Relaxed structures: amorphous Ta0.7Mg0.3O2.05 on 4H-SiC

The learned potential PET-MAD made the insulator by melting and quenching. DFT then relaxed each cell, the stacks only partly.

A periodic stack with two interfaces, and hydrogen caps where the channel is cut (C120H24Mg9O76Si120Ta22), relaxed in r2SCAN:
371
Lattice="9.2284 5.328 0 -9.2284 5.328 0 0 0 44.9397" pbc="T T T"
Si -4.589 2.673 0.023
Si -6.107 5.294 0.008
Si 0.025 5.348 0.027
Si 3.083 5.36 0.049
Si -4.603 7.983 0.041
Si -1.57 8.003 0.045
Si 1.572 8 0.045
C -3.049 1.777 0.576
C 0.012 1.777 0.552
C -7.676 4.446 0.619
C -4.58 4.435 0.644
C -1.505 4.447 0.61
C 1.554 4.44 0.635
C 4.62 4.444 0.633
C 7.709 4.457 0.623
C -6.146 7.09 0.586
C 0.004 7.13 0.612
C -3.081 7.098 0.653
C 3.099 7.122 0.666
Si -3.068 1.777 2.491
Si 0.001 1.778 2.479
Si -7.689 4.44 2.514
Si -4.606 4.438 2.512
Si -1.532 4.438 2.495
Si 1.539 4.435 2.515
Si 4.616 4.441 2.518
Si 7.694 4.446 2.512
Si -6.152 7.099 2.5
Si -3.08 7.098 2.52
Si -0.002 7.108 2.514
Si 3.082 7.108 2.533
C -1.538 0.888 3.142
C 1.538 0.888 3.142
C -6.152 3.552 3.142
C -3.076 3.552 3.142
C 0 3.552 3.142
C 3.076 3.552 3.142
C 6.152 3.552 3.142
C -4.614 6.216 3.142
C -1.538 6.216 3.142
C 1.538 6.216 3.142
C 4.614 6.216 3.142
C 0 8.88 3.142
Si -1.538 0.888 5.036
Si 1.538 0.888 5.036
Si -6.152 3.552 5.036
Si -3.076 3.552 5.036
Si 0 3.552 5.036
Si 3.076 3.552 5.036
Si 6.152 3.552 5.036
Si -4.614 6.216 5.036
Si -1.538 6.216 5.036
Si 1.538 6.216 5.036
Si 4.614 6.216 5.036
Si 0 8.88 5.036
C -3.076 1.776 5.666
C 0 1.776 5.666
C 3.076 1.776 5.666
C -7.69 4.44 5.666
C -4.614 4.44 5.666
C -1.538 4.44 5.666
C 1.538 4.44 5.666
C 4.614 4.44 5.666
C 7.69 4.44 5.666
C -3.076 7.104 5.666
C 0 7.104 5.666
C 3.076 7.104 5.666
Si -3.076 1.776 7.554
Si 0 1.776 7.554
Si 3.076 1.776 7.554
Si -7.69 4.44 7.554
Si -4.614 4.44 7.554
Si -1.538 4.44 7.554
Si 1.538 4.44 7.554
Si 4.614 4.44 7.554
Si 7.69 4.44 7.554
Si -3.076 7.104 7.554
Si 0 7.104 7.554
Si 3.076 7.104 7.554
C 0 0 8.178
C -4.614 2.664 8.178
C -1.538 2.664 8.178
C 1.538 2.664 8.178
C 4.614 2.664 8.178
C -6.152 5.328 8.178
C -3.076 5.328 8.178
C 0 5.328 8.178
C 3.076 5.328 8.178
C 6.152 5.328 8.178
C -1.538 7.992 8.178
C 1.538 7.992 8.178
Si 0 0 10.071
Si -4.614 2.664 10.071
Si -1.538 2.664 10.071
Si 1.538 2.664 10.071
Si 4.614 2.664 10.071
Si -6.152 5.328 10.071
Si -3.076 5.328 10.071
Si 0 5.328 10.071
Si 3.076 5.328 10.071
Si 6.152 5.328 10.071
Si -1.538 7.992 10.071
Si 1.538 7.992 10.071
C -3.076 1.776 10.702
C 0 1.776 10.702
C 3.076 1.776 10.702
C -7.69 4.44 10.702
C -4.614 4.44 10.702
C -1.538 4.44 10.702
C 1.538 4.44 10.702
C 4.614 4.44 10.702
C 7.69 4.44 10.702
C -3.076 7.104 10.702
C 0 7.104 10.702
C 3.076 7.104 10.702
H -3.076 1.776 11.772
H 0 1.776 11.772
H 3.076 1.776 11.772
H -7.69 4.44 11.772
H -4.614 4.44 11.772
H -1.538 4.44 11.772
H 1.538 4.44 11.772
H 4.614 4.44 11.772
H 7.69 4.44 11.772
H -3.076 7.104 11.772
H 0 7.104 11.772
H 3.076 7.104 11.772
H -3.076 1.776 15.632
H 0 1.776 15.632
H 3.076 1.776 15.632
H -7.69 4.44 15.632
H -4.614 4.44 15.632
H -1.538 4.44 15.632
H 1.538 4.44 15.632
H 4.614 4.44 15.632
H 7.69 4.44 15.632
H -3.076 7.104 15.632
H 0 7.104 15.632
H 3.076 7.104 15.632
C -3.076 1.776 16.702
C 0 1.776 16.702
C 3.076 1.776 16.702
C -7.69 4.44 16.702
C -4.614 4.44 16.702
C -1.538 4.44 16.702
C 1.538 4.44 16.702
C 4.614 4.44 16.702
C 7.69 4.44 16.702
C -3.076 7.104 16.702
C 0 7.104 16.702
C 3.076 7.104 16.702
Si 0 0 17.333
Si -4.614 2.664 17.333
Si -1.538 2.664 17.333
Si 1.538 2.664 17.333
Si 4.614 2.664 17.333
Si -6.152 5.328 17.333
Si -3.076 5.328 17.333
Si 0 5.328 17.333
Si 3.076 5.328 17.333
Si 6.152 5.328 17.333
Si -1.538 7.992 17.333
Si 1.538 7.992 17.333
C 0 0 19.227
C -4.614 2.664 19.227
C -1.538 2.664 19.227
C 1.538 2.664 19.227
C 4.614 2.664 19.227
C -6.152 5.328 19.227
C -3.076 5.328 19.227
C 0 5.328 19.227
C 3.076 5.328 19.227
C 6.152 5.328 19.227
C -1.538 7.992 19.227
C 1.538 7.992 19.227
Si -3.076 1.776 19.85
Si 0 1.776 19.85
Si 3.076 1.776 19.85
Si -7.69 4.44 19.85
Si -4.614 4.44 19.85
Si -1.538 4.44 19.85
Si 1.538 4.44 19.85
Si 4.614 4.44 19.85
Si 7.69 4.44 19.85
Si -3.076 7.104 19.85
Si 0 7.104 19.85
Si 3.076 7.104 19.85
C -3.076 1.776 21.738
C 0 1.776 21.738
C 3.076 1.776 21.738
C -7.69 4.44 21.738
C -4.614 4.44 21.738
C -1.538 4.44 21.738
C 1.538 4.44 21.738
C 4.614 4.44 21.738
C 7.69 4.44 21.738
C -3.076 7.104 21.738
C 0 7.104 21.738
C 3.076 7.104 21.738
Si -1.538 0.888 22.369
Si 1.538 0.888 22.369
Si -6.152 3.552 22.369
Si -3.076 3.552 22.369
Si 0 3.552 22.369
Si 3.076 3.552 22.369
Si 6.152 3.552 22.369
Si -4.614 6.216 22.369
Si -1.538 6.216 22.369
Si 1.538 6.216 22.369
Si 4.614 6.216 22.369
Si 0 8.88 22.369
C -1.538 0.888 24.262
C 1.538 0.888 24.262
C -6.152 3.552 24.262
C -3.076 3.552 24.262
C 0 3.552 24.262
C 3.076 3.552 24.262
C 6.152 3.552 24.262
C -4.614 6.216 24.262
C -1.538 6.216 24.262
C 1.538 6.216 24.262
C 4.614 6.216 24.262
C 0 8.88 24.262
Si -0.005 1.781 24.883
Si 3.069 1.775 24.872
Si -4.616 4.44 24.895
Si -1.548 4.429 24.894
Si 1.535 4.439 24.903
Si 4.617 4.439 24.912
Si 7.685 4.44 24.888
Si -3.077 7.105 24.874
Si 0.006 7.101 24.89
Si 3.075 7.095 24.907
Si 6.141 7.104 24.91
Si 1.537 9.767 24.878
C 3.046 1.772 26.742
C -0.028 1.784 26.762
C -4.635 4.448 26.804
C -1.58 4.415 26.796
C 1.515 4.431 26.804
C 4.615 4.42 26.817
C 7.675 4.445 26.795
C -3.081 7.107 26.755
C -0.001 7.096 26.795
C 3.059 7.079 26.792
C 6.109 7.106 26.818
C 1.518 9.764 26.759
Si -1.543 7.998 27.343
Si -0.011 0.01 27.352
Si -1.572 2.636 27.44
Si 1.513 2.655 27.386
Si -6.188 5.336 27.363
Si -3.101 5.343 27.392
Si -0.034 5.295 27.371
Si 6.132 5.331 27.446
Si -4.641 7.957 27.365
Si 1.548 7.992 27.407
Si 4.555 7.993 27.442
Si 3.067 5.298 27.499
O 0.024 0.139 28.993
O 1.543 2.525 29.038
O -0.27 5.279 29.01
O -6.255 5.35 29.035
O -4.721 7.727 28.993
O -1.505 7.919 29.027
O 1.656 8.117 29.044
O -1.611 2.491 29.087
O 3.092 5.168 29.074
O 6.261 5.431 29.088
O -3.082 5.544 29.059
O 4.354 8.113 29.075
Ta -1.351 6.403 30.078
Ta 1.317 0.949 30.257
Mg 3.112 3.707 30.312
Ta 2.993 8.701 30.329
Ta 7.256 6.429 30.405
Ta -4.533 6.417 30.471
O -7.687 4.557 31.144
O -4.952 4.662 31.096
O -6.33 6.977 31.094
O -0.149 1.384 31.348
O -2.796 6.419 31.335
O 0.009 6.707 31.309
O 4.843 3.058 31.362
O -3.178 1.837 31.498
O 7.456 4.677 31.495
O 2.857 7.421 31.703
O 2.161 4.653 31.78
Ta 6.014 3.934 32.507
Ta 1.316 5.992 32.558
Mg 0.152 10.061 32.675
Mg 4.527 7.074 32.9
O 5.029 5.236 33.242
O -0.023 4.872 33.489
O 0.283 8.182 33.554
O -2.61 8.013 33.751
O 2.239 6.548 34.136
O -7.505 4.945 34.203
O 8.077 4.98 34.184
O -5.211 3.009 34.45
Ta 1.905 8.383 34.798
Ta -1.147 8.084 35.046
O -1.042 2.401 35.058
Ta -0.867 4.417 35.092
O -2.795 4.186 35.276
O 2.049 2.505 35.446
O -1.355 6.277 35.449
O -5.027 5.845 35.72
Ta 7.823 6.016 35.716
Ta -4.532 4.02 35.932
Ta -6.969 6.015 35.88
O 5.904 5.94 36.023
O 0.553 8.036 36.033
O -1.995 9.187 36.32
O -6.553 3.988 36.374
O 0.432 4.342 36.403
O 0.331 0.377 36.521
O 3.938 3.791 37.185
Ta 1.979 3.335 37.285
Ta 5.595 4.616 37.455
O -4.245 3.185 37.599
O 2.385 1.429 37.684
O 7.469 6.319 37.971
O -1.822 3.762 38.44
O 0.544 2.807 38.505
O 1.82 4.885 38.507
Mg 0.235 0.775 38.56
O 4.892 5.942 38.633
O -2.723 8.807 38.654
Ta -2.99 2.233 38.765
O -0.78 6.395 38.778
Ta -0.235 4.557 39.129
O -0.069 9.525 39.352
Ta -1.26 8.028 39.693
Mg 3.283 5.455 39.836
O -3.029 2.076 40.575
O 0.185 1.312 40.734
O -0.811 4.216 40.831
O -2.702 7.379 40.849
O -4.409 4.289 41.021
O -7.297 4.378 41.036
O 1.795 4.797 41.101
O 0.157 7.376 41.063
O 4.629 4.417 41.195
O 3.148 7.117 41.216
O -1.648 9.609 41.173
Ta 0.174 10.268 41.368
Mg 0.069 2.869 42.05
Ta -5.784 3.728 41.993
Mg -2.615 4.034 41.954
Mg 4.937 6.324 42.104
Ta 1.378 6.388 42.092
Ta -3.137 8.718 42.124
Mg 3.066 3.744 42.345
O -1.5 2.775 43.208
O 1.61 2.755 43.243
O 0.081 10.559 43.244
O 4.614 2.76 43.306
O -6.037 5.09 43.326
O 6.099 5.208 43.279
O -3.003 5.32 43.306
O 0.215 5.497 43.322
O 3.049 5.456 43.344
O 1.707 7.943 43.326
O 4.626 7.971 43.294
O -1.812 8.1 43.373
Si -1.52 2.694 44.841
Si 1.557 2.671 44.885
Si -9.207 5.316 44.913
Si -3.044 5.331 44.883
Si 6.166 5.318 44.927

A periodic stack with two interfaces, and hydrogen caps where the channel is cut (C120H24Mg9O76Si120Ta22), relaxed in r2SCAN:
371
Lattice="9.2284 5.328 0 -9.2284 5.328 0 0 0 44.7188" pbc="T T T"
Si 0.014 5.303 0.007
Si 3.087 5.321 0.009
Si 6.17 5.333 0.048
Si -4.613 7.941 0.006
Si -1.528 7.989 0.037
Si 1.547 7.982 0.022
Si 0.025 10.63 0.034
C -3.045 1.782 0.636
C 0.016 1.758 0.622
C -7.663 4.427 0.616
C -4.607 4.41 0.609
C -1.536 4.436 0.598
C 1.554 4.434 0.634
C 4.627 4.418 0.597
C -6.158 7.089 0.634
C -3.061 7.09 0.619
C 0.009 7.084 0.625
C 3.082 7.095 0.619
C -1.533 9.764 0.65
Si -3.067 1.781 2.517
Si 0.004 1.771 2.511
Si -7.681 4.439 2.512
Si -4.614 4.432 2.501
Si -1.54 4.439 2.504
Si 1.543 4.439 2.514
Si 4.615 4.433 2.508
Si 7.689 4.441 2.527
Si -6.157 7.1 2.511
Si -3.074 7.101 2.512
Si 0.002 7.096 2.516
Si 3.075 7.103 2.513
C -1.538 0.888 3.142
C 1.538 0.888 3.142
C -6.152 3.552 3.142
C -3.076 3.552 3.142
C 0 3.552 3.142
C 3.076 3.552 3.142
C 6.152 3.552 3.142
C -4.614 6.216 3.142
C -1.538 6.216 3.142
C 1.538 6.216 3.142
C 4.614 6.216 3.142
C 0 8.88 3.142
Si -1.538 0.888 5.036
Si 1.538 0.888 5.036
Si -6.152 3.552 5.036
Si -3.076 3.552 5.036
Si 0 3.552 5.036
Si 3.076 3.552 5.036
Si 6.152 3.552 5.036
Si -4.614 6.216 5.036
Si -1.538 6.216 5.036
Si 1.538 6.216 5.036
Si 4.614 6.216 5.036
Si 0 8.88 5.036
C -3.076 1.776 5.666
C 0 1.776 5.666
C 3.076 1.776 5.666
C -7.69 4.44 5.666
C -4.614 4.44 5.666
C -1.538 4.44 5.666
C 1.538 4.44 5.666
C 4.614 4.44 5.666
C 7.69 4.44 5.666
C -3.076 7.104 5.666
C 0 7.104 5.666
C 3.076 7.104 5.666
Si -3.076 1.776 7.554
Si 0 1.776 7.554
Si 3.076 1.776 7.554
Si -7.69 4.44 7.554
Si -4.614 4.44 7.554
Si -1.538 4.44 7.554
Si 1.538 4.44 7.554
Si 4.614 4.44 7.554
Si 7.69 4.44 7.554
Si -3.076 7.104 7.554
Si 0 7.104 7.554
Si 3.076 7.104 7.554
C 0 0 8.178
C -4.614 2.664 8.178
C -1.538 2.664 8.178
C 1.538 2.664 8.178
C 4.614 2.664 8.178
C -6.152 5.328 8.178
C -3.076 5.328 8.178
C 0 5.328 8.178
C 3.076 5.328 8.178
C 6.152 5.328 8.178
C -1.538 7.992 8.178
C 1.538 7.992 8.178
Si 0 0 10.071
Si -4.614 2.664 10.071
Si -1.538 2.664 10.071
Si 1.538 2.664 10.071
Si 4.614 2.664 10.071
Si -6.152 5.328 10.071
Si -3.076 5.328 10.071
Si 0 5.328 10.071
Si 3.076 5.328 10.071
Si 6.152 5.328 10.071
Si -1.538 7.992 10.071
Si 1.538 7.992 10.071
C -3.076 1.776 10.702
C 0 1.776 10.702
C 3.076 1.776 10.702
C -7.69 4.44 10.702
C -4.614 4.44 10.702
C -1.538 4.44 10.702
C 1.538 4.44 10.702
C 4.614 4.44 10.702
C 7.69 4.44 10.702
C -3.076 7.104 10.702
C 0 7.104 10.702
C 3.076 7.104 10.702
H -3.076 1.776 11.772
H 0 1.776 11.772
H 3.076 1.776 11.772
H -7.69 4.44 11.772
H -4.614 4.44 11.772
H -1.538 4.44 11.772
H 1.538 4.44 11.772
H 4.614 4.44 11.772
H 7.69 4.44 11.772
H -3.076 7.104 11.772
H 0 7.104 11.772
H 3.076 7.104 11.772
H -3.076 1.776 15.632
H 0 1.776 15.632
H 3.076 1.776 15.632
H -7.69 4.44 15.632
H -4.614 4.44 15.632
H -1.538 4.44 15.632
H 1.538 4.44 15.632
H 4.614 4.44 15.632
H 7.69 4.44 15.632
H -3.076 7.104 15.632
H 0 7.104 15.632
H 3.076 7.104 15.632
C -3.076 1.776 16.702
C 0 1.776 16.702
C 3.076 1.776 16.702
C -7.69 4.44 16.702
C -4.614 4.44 16.702
C -1.538 4.44 16.702
C 1.538 4.44 16.702
C 4.614 4.44 16.702
C 7.69 4.44 16.702
C -3.076 7.104 16.702
C 0 7.104 16.702
C 3.076 7.104 16.702
Si 0 0 17.333
Si -4.614 2.664 17.333
Si -1.538 2.664 17.333
Si 1.538 2.664 17.333
Si 4.614 2.664 17.333
Si -6.152 5.328 17.333
Si -3.076 5.328 17.333
Si 0 5.328 17.333
Si 3.076 5.328 17.333
Si 6.152 5.328 17.333
Si -1.538 7.992 17.333
Si 1.538 7.992 17.333
C 0 0 19.227
C -4.614 2.664 19.227
C -1.538 2.664 19.227
C 1.538 2.664 19.227
C 4.614 2.664 19.227
C -6.152 5.328 19.227
C -3.076 5.328 19.227
C 0 5.328 19.227
C 3.076 5.328 19.227
C 6.152 5.328 19.227
C -1.538 7.992 19.227
C 1.538 7.992 19.227
Si -3.076 1.776 19.85
Si 0 1.776 19.85
Si 3.076 1.776 19.85
Si -7.69 4.44 19.85
Si -4.614 4.44 19.85
Si -1.538 4.44 19.85
Si 1.538 4.44 19.85
Si 4.614 4.44 19.85
Si 7.69 4.44 19.85
Si -3.076 7.104 19.85
Si 0 7.104 19.85
Si 3.076 7.104 19.85
C -3.076 1.776 21.738
C 0 1.776 21.738
C 3.076 1.776 21.738
C -7.69 4.44 21.738
C -4.614 4.44 21.738
C -1.538 4.44 21.738
C 1.538 4.44 21.738
C 4.614 4.44 21.738
C 7.69 4.44 21.738
C -3.076 7.104 21.738
C 0 7.104 21.738
C 3.076 7.104 21.738
Si -1.538 0.888 22.369
Si 1.538 0.888 22.369
Si -6.152 3.552 22.369
Si -3.076 3.552 22.369
Si 0 3.552 22.369
Si 3.076 3.552 22.369
Si 6.152 3.552 22.369
Si -4.614 6.216 22.369
Si -1.538 6.216 22.369
Si 1.538 6.216 22.369
Si 4.614 6.216 22.369
Si 0 8.88 22.369
C -1.538 0.888 24.262
C 1.538 0.888 24.262
C -6.152 3.552 24.262
C -3.076 3.552 24.262
C 0 3.552 24.262
C 3.076 3.552 24.262
C 6.152 3.552 24.262
C -4.614 6.216 24.262
C -1.538 6.216 24.262
C 1.538 6.216 24.262
C 4.614 6.216 24.262
C 0 8.88 24.262
Si -0.008 1.779 24.876
Si 3.071 1.778 24.872
Si -7.692 4.445 24.895
Si -4.615 4.436 24.908
Si -1.537 4.444 24.91
Si 1.537 4.437 24.883
Si 4.621 4.442 24.88
Si 7.683 4.437 24.916
Si -3.072 7.103 24.92
Si -0.004 7.109 24.88
Si 3.076 7.106 24.87
Si 6.15 7.101 24.904
C -0.033 1.792 26.749
C 3.056 1.79 26.741
C -0.004 7.125 26.747
C 3.062 7.106 26.74
C -4.625 4.43 26.809
C 1.538 4.439 26.782
C 4.621 4.449 26.751
C 7.671 4.439 26.825
C -7.699 4.468 26.793
C -1.529 4.458 26.817
C 6.136 7.104 26.804
C -3.076 7.109 26.852
Si 4.591 2.688 27.349
Si 3.087 5.329 27.323
Si -0.028 0.025 27.405
Si -1.562 2.677 27.385
Si 1.497 2.66 27.355
Si -6.151 5.349 27.386
Si 0.025 5.364 27.392
Si -1.519 7.997 27.445
Si 1.541 8.013 27.355
Si 4.579 7.968 27.395
Si -3.085 5.319 27.51
Si 6.129 5.328 27.5
O -0.128 0.209 29.01
O 1.409 2.561 29.023
O 4.401 2.714 28.991
O 3.199 5.401 28.956
O -6.114 5.549 29.023
O 0.176 5.564 29.018
O 1.55 8.002 28.985
O -1.596 2.651 29.08
O -3.099 5.197 29.1
O 6.018 5.337 29.117
O 4.54 7.835 29.069
O -1.315 7.956 29.129
Ta 3.078 1.857 30.044
Mg -3.262 3.579 30.041
Ta 0.167 7.171 30.119
Ta -0.348 1.725 30.299
Ta 3.875 6.392 30.387
Mg 6.584 4.503 30.79
O 1.46 0.886 30.975
O 2.167 6.526 31.083
O 2.688 3.53 31.242
O 7.776 6.032 31.433
O 0.276 8.759 31.395
O -0.119 3.119 31.471
O 4.687 5.077 31.494
O -0.535 6.133 31.5
O -5.097 6.844 31.522
O -4.226 2.531 31.572
Mg 1.005 4.733 31.796
Ta -7.833 4.716 32.106
O -3.171 8.336 32.168
Ta 4.171 3.289 32.465
O -6.161 4.136 32.639
O -3.338 5.04 32.639
Mg -2.109 6.65 32.598
Ta -4.247 3.592 33.163
Mg -1.328 1.183 33.394
O -8.665 5.611 33.456
O 2.855 2.226 33.647
O 1.328 5.257 33.698
O -2.691 2.695 34.023
O 4.407 4.282 34.162
O -0.939 6.864 34.194
O 7.188 4.98 34.386
O -0.274 2.377 34.724
Ta 1.533 1.731 34.85
O -5.121 3.448 34.958
Ta 0.493 6.17 35.005
Ta 5.819 4.397 35.359
O -2.901 5.027 35.507
Ta -1.715 3.496 35.603
O -7.536 5.285 35.647
O 1.604 7.693 35.595
O -3.138 7.923 35.938
O -0.301 4.722 35.981
Ta -6.527 3.818 36.14
O 2.106 2.608 36.306
O 5.55 5.804 36.577
O -5.249 5.493 36.823
Ta -3.535 6.24 36.844
O -2.224 2.63 37.1
Mg 2.936 1.696 37.766
O 2.502 8.833 37.999
O -2.572 5.561 38.236
O -4.514 7.589 38.203
O 0.112 6.332 38.288
Ta 6.1 6.47 38.347
O 7.98 5.987 38.553
O -7.64 6.177 38.695
O 4.698 7.73 38.769
O 5.533 4.8 38.864
O -2.003 8.088 39.1
Ta -1.166 6.344 39.476
Ta 0.208 0.365 39.712
Ta -3.8 8.357 39.78
Ta 3.246 8.608 39.753
O -1.097 4.599 40.541
O 1.392 9.433 40.465
O -4.993 4.604 40.559
O 6.145 6.73 40.678
O -5.463 7.387 40.673
O -0.035 1.826 40.877
O -3.057 6.841 40.875
O 3.175 7.053 40.869
O -1.102 9.942 40.908
O 1.561 4.351 41.022
O 0 7.125 40.953
O 4.68 4.407 41.116
Ta -0.006 3.683 41.731
Ta 4.801 6.206 41.828
Ta -4.593 6.089 41.859
Mg 1.591 6.189 41.911
Ta -0.047 8.746 41.937
Mg 3.097 3.461 41.987
Mg -1.477 0.91 42.084
O -1.34 2.679 43.057
O 1.506 2.769 43.075
O 0.083 5.201 43.074
O -5.995 5.389 43.058
O -3.238 5.374 43.073
O 3.139 5.352 43.062
O 6.174 5.478 43.113
O 4.673 7.715 43.085
O -4.7 7.775 43.096
O 1.437 7.97 43.078
O -1.388 8.099 43.121
O -0.012 10.493 43.117
Si -1.502 2.665 44.709
Si 1.543 2.655 44.701
Si -6.128 5.322 44.693
Si -3.085 5.314 44.698
Si 4.636 7.956 44.707
